Relaxed surfaces of CdAgAsS3 (P4322)

Miller indices refer to the conventional cell with roughly a = 5.6 Å, c = 34.0 Å. A slab's termination, or an adsorbate's site, needn't be the most stable one. Unless it was free, the lattice is the bulk crystal's, which may come from another functional.

A (001) slab (8 Ag, 8 As, 8 Cd and 24 S atoms), relaxed in r2SCAN:
48
Lattice="5.5215 0 0 0 5.5215 0 0 0 45.4362" pbc="T T F"
S 1.848 1.526 7.611
Ag 1.338 4.093 7.559
S 4.292 4.601 7.615
As 4.101 1.333 7.715
S 4.313 1.548 10.009
Cd 1.457 1.456 10.209
Cd 4.208 4.213 10.215
S 1.544 4.315 10.447
S 1.571 1.84 12.808
As 1.372 4.095 12.76
S 4.629 4.306 12.843
Ag 4.093 1.398 13.279
Ag 4.085 4.122 15.494
S 4.62 1.215 15.94
As 1.364 1.422 16.049
S 1.565 3.679 15.974
S 1.518 1.227 18.357
Cd 4.182 1.337 18.554
Cd 1.433 4.086 18.557
S 4.292 4.002 18.752
S 1.841 3.956 21.139
As 4.098 4.156 21.06
S 4.308 0.9 21.168
Ag 1.401 1.434 21.615
Ag 4.121 1.434 23.821
S 1.214 0.9 24.268
S 3.681 3.956 24.297
As 1.424 4.156 24.376
S 1.229 4.002 26.684
Cd 1.339 1.337 26.883
Cd 4.089 4.086 26.879
S 4.004 1.227 27.079
As 4.158 1.422 29.387
S 0.901 1.215 29.496
S 3.957 3.679 29.462
Ag 1.437 4.122 29.942
Ag 1.428 1.398 32.157
S 3.95 1.84 32.628
S 0.893 4.306 32.593
As 4.15 4.095 32.676
S 3.977 4.315 34.989
Cd 4.064 1.456 35.228
Cd 1.313 4.213 35.221
S 1.208 1.548 35.427
As 1.421 1.333 37.722
S 3.674 1.526 37.826
S 1.229 4.601 37.822
Ag 4.183 4.093 37.877
